Relaxed crystal structures

MgZrO3 (P21/c), relaxed in r2SCAN:
{"group": "P2_1/c", "cell": {"a": 7.899, "b": 5.277, "c": 5.615, "beta": 95.6}, "sites": [["Zr", "4e", 0.1653, -0.0075, 0.7159], ["Mg", "4e", 0.3789, 0.0078, 0.2912], ["O", "4e", 0.2575, 0.2993, 0.503], ["O", "4e", 0.3903, 0.8377, 0.6372], ["O", "4e", 0.0821, 0.845, 0.3513]]}
